Relaxed structures from a DFT study of Y on Al's site at the 1/2⟨110⟩ 60° dislocation in Al (Fm-3m)

They can include metastable forms and reference structures, such as a clean host or a free molecule. Learned potentials proposed many of the starting structures, and made any amorphous part.

The defect in the dipole's cell (Al629Y), relaxed in PBEsol with the first 426 atoms held:
630
Lattice="43.3893 0 -0.7098 1.2841 27.7781 0.7352 0 0 8.5178" pbc="T T T"
Al 42.283 10.453 -0.291
Al 39.009 12.646 -0.262
Al 27.617 3.15 -0.191
Al 22.583 3.271 -0.233
Al 24.313 5.518 -0.17
Al 40.767 8.048 -0.192
Al 37.442 10.248 -0.186
Al 36.067 0.99 -0.058
Al 32.639 3.179 -0.118
Al 37.671 3.33 -0.068
Al 29.294 5.449 -0.14
Al 34.268 5.519 -0.109
Al 39.254 5.678 -0.104
Al 26.018 7.792 -0.125
Al 30.944 7.769 -0.119
Al 21.109 7.94 -0.125
Al 35.867 7.873 -0.133
Al 41.154 1.187 -0.003
Al 42.734 3.523 -0.03
Al 2.209 8.272 0.344
Al 3.698 10.674 0.251
Al 0.896 5.864 0.652
Al 2.873 1.386 0.794
Al 4.491 3.717 0.83
Al 39.265 24.295 0.781
Al 44.328 24.488 0.819
Al 40.845 26.63 0.753
Al 41.233 19.77 0.943
Al 42.745 22.14 0.854
Al 8.019 1.49 0.991
Al 42.991 15.171 1.014
Al 39.718 17.365 1.043
Al 18.273 1.177 1.109
Al 13.153 1.408 1.09
Al 9.747 3.768 1.118
Al 6.125 5.994 1.135
Al 41.42 12.756 1.096
Al 38.171 14.949 1.142
Al 25.104 3.194 1.203
Al 20.053 3.373 1.179
Al 14.944 3.61 1.175
Al 21.814 5.596 1.242
Al 43.195 8.152 1.166
Al 39.868 10.345 1.187
Al 36.594 12.546 1.214
Al 33.527 0.907 1.316
Al 30.129 3.143 1.265
Al 35.153 3.246 1.332
Al 26.805 5.466 1.262
Al 31.78 5.468 1.298
Al 36.758 5.592 1.316
Al 16.768 5.804 1.251
Al 41.759 5.77 1.322
Al 11.492 6.012 1.274
Al 28.48 7.762 1.299
Al 33.406 7.808 1.298
Al 23.559 7.853 1.292
Al 18.676 8.045 1.302
Al 38.322 7.954 1.264
Al 13.914 8.303 1.338
Al 35.008 10.167 1.269
Al 38.609 1.086 1.392
Al 40.196 3.424 1.367
Al 9.278 8.399 1.398
Al 20.391 10.314 1.353
Al 15.6 10.571 1.396
Al 17.28 12.84 1.433
Al 10.841 10.766 1.463
Al 12.485 13.056 1.479
Al 14.131 15.335 1.505
Al 9.285 15.421 1.545
Al 15.8 17.611 1.541
Al 2.543 26.828 1.519
Al 4.59 8.361 1.597
Al 6.091 10.733 1.584
Al 7.673 13.087 1.55
Al 4.438 15.35 1.617
Al 1.169 17.57 1.647
Al 6.042 17.709 1.586
Al 10.927 17.733 1.557
Al 2.744 19.945 1.594
Al 12.593 20.028 1.586
Al 7.667 20.05 1.58
Al 4.342 22.299 1.57
Al 14.298 22.302 1.631
Al 9.317 22.37 1.6
Al 5.97 24.639 1.578
Al 7.621 26.969 1.622
Al 2.851 12.971 1.67
Al 16.026 24.549 1.694
Al 10.992 24.67 1.651
Al 12.698 26.944 1.728
Al 1.298 10.569 1.763
Al 17.784 26.762 1.766
Al 1.9 3.621 2.147
Al 38.295 26.529 2.14
Al 0.314 1.288 2.159
Al 3.465 5.945 2.217
Al 41.802 24.394 2.223
Al 43.389 26.731 2.198
Al 5.437 1.463 2.298
Al 43.678 19.864 2.326
Al 40.24 22.048 2.268
Al 7.12 3.751 2.441
Al 43.83 12.869 2.449
Al 42.132 17.473 2.403
Al 38.805 19.665 2.425
Al 15.714 1.298 2.523
Al 10.59 1.477 2.476
Al 42.283 10.453 2.548
Al 40.58 15.061 2.495
Al 27.617 3.15 2.649
Al 22.583 3.271 2.606
Al 17.508 3.488 2.596
Al 12.357 3.721 2.583
Al 40.767 8.048 2.648
Al 39.009 12.646 2.577
Al 32.639 3.179 2.722
Al 29.294 5.449 2.7
Al 24.312 5.518 2.669
Al 34.268 5.519 2.73
Al 19.304 5.694 2.663
Al 39.254 5.678 2.736
Al 14.176 5.92 2.684
Al 8.78 6.023 2.666
Al 26.018 7.792 2.714
Al 30.943 7.769 2.72
Al 21.109 7.94 2.714
Al 35.867 7.873 2.706
Al 16.274 8.166 2.736
Al 37.442 10.248 2.653
Al 36.067 0.99 2.781
Al 41.154 1.187 2.837
Al 37.671 3.33 2.771
Al 42.734 3.523 2.809
Al 11.592 8.408 2.785
Al 17.988 10.436 2.791
Al 13.221 10.698 2.846
Al 6.946 8.365 2.88
Al 8.466 10.761 2.934
Al 14.886 12.964 2.875
Al 10.078 13.096 2.929
Al 11.711 15.399 2.942
Al 5.264 13.044 3.023
Al 6.861 15.402 2.995
Al 3.602 17.651 3.031
Al 8.484 17.739 2.988
Al 13.367 17.689 2.969
Al 5.204 20.01 3.003
Al 15.051 19.967 3.008
Al 10.131 20.057 3.002
Al 1.852 22.226 2.984
Al 6.83 22.35 3.002
Al 11.806 22.353 3.037
Al 3.457 24.572 2.968
Al 8.481 24.676 3.034
Al 5.082 26.911 2.983
Al 3.698 10.674 3.091
Al 2.017 15.271 3.087
Al 13.506 24.626 3.097
Al 10.161 26.978 3.105
Al 2.209 8.272 3.184
Al 15.237 26.868 3.173
Al 0.896 5.864 3.491
Al 2.873 1.386 3.633
Al 39.265 24.295 3.62
Al 40.845 26.63 3.592
Al 4.491 3.717 3.669
Al 42.745 22.14 3.694
Al 44.328 24.488 3.658
Al 8.019 1.49 3.83
Al 41.233 19.77 3.782
Al 18.273 1.177 3.948
Al 13.153 1.408 3.929
Al 41.42 12.756 3.935
Al 42.991 15.171 3.853
Al 39.718 17.365 3.882
Al 25.104 3.194 4.042
Al 20.053 3.373 4.018
Al 14.944 3.61 4.014
Al 9.747 3.768 3.958
Al 6.125 5.994 3.974
Al 43.195 8.152 4.005
Al 39.868 10.345 4.027
Al 38.171 14.949 3.981
Al 30.129 3.143 4.105
Al 26.805 5.466 4.102
Al 31.78 5.468 4.137
Al 21.814 5.596 4.082
Al 16.768 5.804 4.09
Al 11.492 6.012 4.114
Al 28.48 7.762 4.138
Al 33.406 7.808 4.137
Al 23.559 7.853 4.131
Al 18.676 8.045 4.142
Al 38.322 7.954 4.104
Al 35.008 10.167 4.108
Al 36.594 12.546 4.053
Al 33.527 0.907 4.155
Al 38.609 1.086 4.231
Al 35.153 3.246 4.171
Al 40.196 3.424 4.206
Al 36.758 5.592 4.155
Al 41.759 5.77 4.161
Al 13.914 8.303 4.177
Al 9.278 8.399 4.238
Al 20.391 10.314 4.192
Al 15.6 10.571 4.235
Al 10.841 10.766 4.302
Al 17.28 12.84 4.272
Al 12.485 13.056 4.318
Al 14.131 15.335 4.344
Al 4.59 8.361 4.436
Al 6.091 10.733 4.423
Al 7.673 13.087 4.389
Al 9.285 15.421 4.384
Al 15.8 17.611 4.38
Al 6.042 17.709 4.425
Al 10.927 17.733 4.397
Al 2.744 19.945 4.433
Al 12.593 20.028 4.425
Al 7.667 20.05 4.419
Al 4.342 22.299 4.409
Al 9.317 22.37 4.44
Al 5.97 24.639 4.417
Al 2.543 26.828 4.358
Al 2.851 12.971 4.509
Al 4.438 15.35 4.456
Al 1.169 17.57 4.487
Al 14.298 22.302 4.47
Al 16.026 24.549 4.533
Al 10.992 24.67 4.49
Al 7.621 26.969 4.461
Al 1.298 10.569 4.602
Al 17.784 26.762 4.605
Al 12.698 26.944 4.567
Al 0.314 1.288 4.998
Al 1.9 3.621 4.986
Al 38.295 26.529 4.98
Al 43.389 26.731 5.037
Al 5.437 1.463 5.137
Al 3.465 5.945 5.056
Al 40.24 22.048 5.107
Al 41.802 24.394 5.062
Al 42.132 17.473 5.243
Al 43.678 19.864 5.165
Al 10.59 1.477 5.316
Al 7.12 3.751 5.281
Al 43.83 12.869 5.289
Al 40.58 15.061 5.334
Al 38.805 19.665 5.265
Al 15.714 1.298 5.362
Al 22.583 3.271 5.445
Al 17.508 3.488 5.436
Al 12.357 3.721 5.422
Al 42.283 10.453 5.387
Al 39.009 12.646 5.417
Al 27.617 3.15 5.488
Al 29.294 5.449 5.539
Al 24.312 5.518 5.508
Al 19.304 5.694 5.502
Al 14.176 5.92 5.523
Al 8.78 6.023 5.506
Al 35.867 7.873 5.545
Al 40.767 8.048 5.487
Al 37.442 10.248 5.493
Al 36.067 0.99 5.62
Al 32.639 3.179 5.561
Al 37.671 3.33 5.61
Al 42.734 3.523 5.648
Al 34.268 5.519 5.57
Al 39.254 5.678 5.575
Al 26.018 7.792 5.553
Al 30.944 7.769 5.56
Al 21.109 7.94 5.553
Al 16.274 8.166 5.576
Al 11.592 8.408 5.624
Al 17.988 10.436 5.63
Al 41.154 1.187 5.676
Al 6.946 8.365 5.72
Al 13.221 10.698 5.685
Al 14.886 12.964 5.714
Al 8.466 10.761 5.773
Al 10.078 13.096 5.768
Al 6.861 15.402 5.835
Al 11.711 15.399 5.781
Al 8.484 17.739 5.827
Al 13.367 17.689 5.809
Al 5.204 20.01 5.842
Al 15.051 19.967 5.847
Al 10.131 20.057 5.841
Al 1.852 22.226 5.823
Al 6.83 22.35 5.841
Al 3.457 24.572 5.807
Al 5.082 26.911 5.823
Al 3.698 10.674 5.93
Al 5.264 13.044 5.863
Al 2.017 15.271 5.926
Al 3.602 17.651 5.871
Al 11.806 22.353 5.877
Al 13.506 24.626 5.936
Al 8.481 24.676 5.873
Al 10.161 26.978 5.945
Al 2.209 8.272 6.023
Al 15.237 26.868 6.012
Al 0.896 5.864 6.33
Al 40.845 26.63 6.432
Al 2.873 1.386 6.472
Al 4.491 3.717 6.508
Al 42.745 22.14 6.533
Al 39.265 24.295 6.459
Al 44.328 24.488 6.497
Al 41.233 19.77 6.622
Al 8.019 1.49 6.669
Al 42.991 15.171 6.692
Al 39.718 17.365 6.722
Al 18.273 1.177 6.787
Al 13.153 1.408 6.769
Al 9.747 3.768 6.797
Al 6.125 5.994 6.814
Al 43.195 8.152 6.845
Al 41.42 12.756 6.775
Al 38.171 14.949 6.82
Al 30.129 3.143 6.944
Al 25.104 3.194 6.882
Al 20.053 3.373 6.858
Al 14.944 3.61 6.853
Al 26.805 5.466 6.941
Al 21.814 5.596 6.921
Al 16.768 5.804 6.929
Al 38.322 7.954 6.943
Al 35.008 10.167 6.948
Al 39.868 10.345 6.866
Al 36.594 12.546 6.893
Al 33.527 0.907 6.995
Al 35.153 3.246 7.01
Al 40.196 3.424 7.046
Al 31.78 5.468 6.976
Al 36.758 5.592 6.995
Al 41.759 5.77 7
Al 11.493 6.012 6.953
Al 28.48 7.762 6.977
Al 33.406 7.808 6.976
Al 23.559 7.853 6.971
Al 18.676 8.045 6.981
Al 13.914 8.303 7.016
Al 20.391 10.314 7.032
Al 38.609 1.086 7.071
Al 9.278 8.399 7.077
Al 15.6 10.571 7.074
Al 10.841 10.766 7.142
Al 17.28 12.84 7.112
Al 7.673 13.087 7.228
Al 12.485 13.056 7.157
Al 14.131 15.335 7.183
Al 9.285 15.421 7.223
Al 15.8 17.611 7.219
Al 10.927 17.733 7.236
Al 4.342 22.299 7.248
Al 2.543 26.828 7.197
Al 4.59 8.361 7.275
Al 6.091 10.733 7.262
Al 2.851 12.971 7.348
Al 4.438 15.35 7.295
Al 1.169 17.57 7.326
Al 6.042 17.709 7.265
Al 2.744 19.945 7.273
Al 12.593 20.028 7.264
Al 7.667 20.05 7.258
Al 14.298 22.302 7.31
Al 9.317 22.37 7.279
Al 5.97 24.639 7.256
Al 10.992 24.67 7.33
Al 7.621 26.969 7.301
Al 1.298 10.569 7.442
Al 16.026 24.549 7.372
Al 17.784 26.762 7.445
Al 12.698 26.944 7.406
Al 0.314 1.288 7.838
Al 1.9 3.621 7.826
Al 38.295 26.529 7.819
Al 3.465 5.945 7.895
Al 40.24 22.048 7.947
Al 41.802 24.394 7.901
Al 43.389 26.731 7.876
Al 5.437 1.463 7.977
Al 43.678 19.864 8.005
Al 7.12 3.751 8.12
Al 43.83 12.869 8.128
Al 42.132 17.473 8.082
Al 38.805 19.665 8.104
Al 15.714 1.298 8.202
Al 10.59 1.477 8.155
Al 40.58 15.061 8.174
Al 17.508 3.488 8.275
Al 12.357 3.721 8.262
Al 19.304 5.694 8.341
Al 8.78 6.023 8.345
Al 14.176 5.92 8.362
Al 16.274 8.166 8.415
Al 11.592 8.408 8.464
Al 17.988 10.436 8.47
Al 13.221 10.698 8.524
Al 6.946 8.365 8.559
Al 8.466 10.761 8.613
Al 14.886 12.964 8.553
Al 10.078 13.096 8.607
Al 11.711 15.399 8.621
Al 13.367 17.689 8.648
Al 3.457 24.572 8.647
Al 5.264 13.044 8.702
Al 6.861 15.402 8.674
Al 3.602 17.651 8.71
Al 8.484 17.739 8.667
Al 5.204 20.01 8.681
Al 15.051 19.967 8.687
Al 10.131 20.057 8.68
Al 1.852 22.226 8.663
Al 6.83 22.35 8.681
Al 11.806 22.353 8.716
Al 8.481 24.676 8.713
Al 5.082 26.911 8.662
Al 2.017 15.271 8.766
Al 13.506 24.626 8.776
Al 10.161 26.978 8.784
Al 15.237 26.868 8.852
Al 25.91 0.887 -0.267
Al 20.822 1.058 -0.307
Al 30.999 0.858 -0.165
Al 34.177 12.462 -0.153
Al 27.686 10.087 -0.097
Al 32.569 10.107 -0.124
Al 22.814 10.204 -0.079
Al 29.323 12.403 -0.081
Al 30.951 14.723 -0.086
Al 24.484 12.476 -0.044
Al 26.124 14.769 -0.01
Al 27.773 17.051 0.031
Al 29.423 19.364 0.159
Al 24.543 19.464 0.204
Al 32.493 21.82 0.302
Al 27.184 22.012 0.32
Al 23.692 24.194 0.279
Al 28.934 24.121 0.353
Al 25.447 26.444 0.367
Al 30.625 26.36 0.462
Al 34.132 24.101 0.612
Al 35.742 26.432 0.66
Al 37.715 21.953 0.804
Al 23.362 0.97 1.121
Al 36.416 19.54 1.124
Al 28.455 0.854 1.189
Al 34.923 17.133 1.217
Al 25.246 10.126 1.331
Al 30.127 10.08 1.312
Al 31.749 12.412 1.308
Al 33.355 14.765 1.283
Al 26.903 12.415 1.358
Al 22.07 12.572 1.392
Al 28.535 14.716 1.378
Al 23.716 14.832 1.429
Al 30.163 17.022 1.399
Al 31.721 19.445 1.438
Al 18.929 15.104 1.465
Al 25.377 17.112 1.456
Al 20.596 17.366 1.507
Al 26.991 19.504 1.602
Al 22.256 19.633 1.589
Al 17.482 19.884 1.587
Al 29.889 21.842 1.637
Al 24.43 21.912 1.642
Al 19.315 22.13 1.633
Al 26.238 24.174 1.73
Al 21.109 24.325 1.701
Al 31.528 24.091 1.84
Al 28.03 26.375 1.821
Al 22.891 26.522 1.772
Al 33.195 26.363 1.991
Al 35.15 21.874 2.052
Al 36.715 24.197 2.145
Al 20.824 1.056 2.535
Al 37.319 17.245 2.541
Al 25.915 0.892 2.572
Al 35.763 14.843 2.635
Al 31.001 0.861 2.675
Al 27.684 10.085 2.745
Al 32.57 10.104 2.715
Al 34.173 12.464 2.686
Al 32.537 17.077 2.726
Al 34.065 19.452 2.714
Al 22.814 10.206 2.761
Al 29.325 12.393 2.76
Al 24.482 12.474 2.797
Al 19.669 12.7 2.832
Al 30.942 14.714 2.758
Al 26.123 14.753 2.825
Al 21.315 14.956 2.867
Al 16.535 15.229 2.906
Al 27.755 17.079 2.853
Al 22.976 17.205 2.898
Al 18.2 17.497 2.947
Al 29.372 19.446 2.91
Al 24.617 19.485 2.967
Al 19.877 19.769 3.002
Al 27.211 21.938 3.038
Al 32.505 21.822 3.145
Al 21.846 22.011 3.051
Al 16.798 22.227 3.058
Al 23.663 24.22 3.128
Al 18.561 24.448 3.121
Al 28.927 24.129 3.195
Al 25.439 26.466 3.203
Al 20.338 26.638 3.191
Al 30.624 26.363 3.305
Al 34.132 24.102 3.452
Al 35.749 26.434 3.502
Al 37.712 21.955 3.643
Al 28.457 0.853 4.034
Al 23.363 0.967 3.963
Al 36.419 19.54 3.969
Al 33.351 14.767 4.124
Al 34.923 17.138 4.062
Al 25.246 10.127 4.173
Al 30.127 10.078 4.155
Al 26.903 12.415 4.202
Al 31.75 12.41 4.151
Al 22.07 12.572 4.235
Al 28.534 14.722 4.212
Al 30.151 17.042 4.211
Al 31.716 19.439 4.244
Al 23.714 14.83 4.263
Al 18.93 15.102 4.309
Al 25.367 17.104 4.283
Al 20.595 17.363 4.344
Al 26.986 19.508 4.307
Al 22.259 19.629 4.389
Al 17.481 19.885 4.429
Al 29.892 21.84 4.45
Al 24.467 21.905 4.443
Al 19.312 22.131 4.481
Al 26.227 24.189 4.53
Al 21.112 24.322 4.548
Al 22.891 26.518 4.624
Al 31.531 24.094 4.681
Al 28.031 26.373 4.667
Al 33.196 26.364 4.832
Al 35.131 21.871 4.894
Al 36.707 24.194 4.986
Al 25.91 0.884 5.411
Al 20.822 1.057 5.374
Al 37.318 17.243 5.381
Al 31.005 0.862 5.515
Al 34.176 12.462 5.526
Al 35.766 14.84 5.474
Al 27.686 10.084 5.585
Al 32.57 10.106 5.555
Al 22.815 10.204 5.598
Al 29.324 12.399 5.6
Al 24.484 12.477 5.639
Al 30.947 14.723 5.594
Al 32.533 17.072 5.561
Al 34.038 19.453 5.558
Al 19.665 12.695 5.671
Al 26.124 14.772 5.663
Al 21.315 14.949 5.71
Al 16.534 15.232 5.746
Al 27.757 17.08 5.67
Al 22.964 17.188 5.732
Al 24.551 19.441 5.734
Al 29.413 19.396 5.654
Al 18.207 17.502 5.785
Al 19.899 19.773 5.838
Al 27.211 22.039 5.758
Al 21.896 21.992 5.89
Al 16.799 22.228 5.898
Al 32.458 21.817 5.995
Al 28.953 24.126 6.034
Al 23.7 24.181 5.976
Al 18.561 24.451 5.962
Al 25.442 26.446 6.043
Al 20.339 26.635 6.032
Al 30.637 26.362 6.15
Al 34.123 24.095 6.293
Al 35.74 26.43 6.343
Al 37.712 21.952 6.48
Al 23.366 0.962 6.802
Al 36.411 19.537 6.804
Al 28.459 0.858 6.871
Al 34.924 17.13 6.896
Al 25.248 10.128 7.01
Al 30.127 10.078 6.992
Al 26.904 12.433 7.039
Al 31.753 12.411 6.988
Al 33.356 14.763 6.96
Al 22.068 12.57 7.073
Al 28.539 14.745 7.054
Al 23.718 14.831 7.107
Al 18.929 15.1 7.146
Al 25.35 17.104 7.136
Al 30.142 17.063 7.051
Al 31.692 19.441 7.104
Al 20.592 17.358 7.185
Al 22.255 19.617 7.246
Y 26.985 19.604 7.22
Al 17.49 19.883 7.267
Al 29.653 21.724 7.294
Al 24.632 21.845 7.292
Al 19.315 22.13 7.317
Al 26.277 24.196 7.392
Al 21.13 24.31 7.384
Al 31.484 24.042 7.52
Al 28.044 26.384 7.503
Al 22.894 26.518 7.457
Al 35.151 21.87 7.733
Al 33.177 26.345 7.668
Al 36.716 24.196 7.824
Al 37.318 17.243 8.219
Al 35.767 14.838 8.313
Al 32.533 17.069 8.402
Al 34.042 19.447 8.39
Al 19.666 12.697 8.511
Al 21.317 14.951 8.542
Al 16.534 15.232 8.585
Al 22.967 17.197 8.586
Al 18.208 17.502 8.625
Al 19.9 19.775 8.682
Al 21.89 21.993 8.722
Al 16.8 22.228 8.736
Al 18.561 24.45 8.798
Al 20.337 26.638 8.867
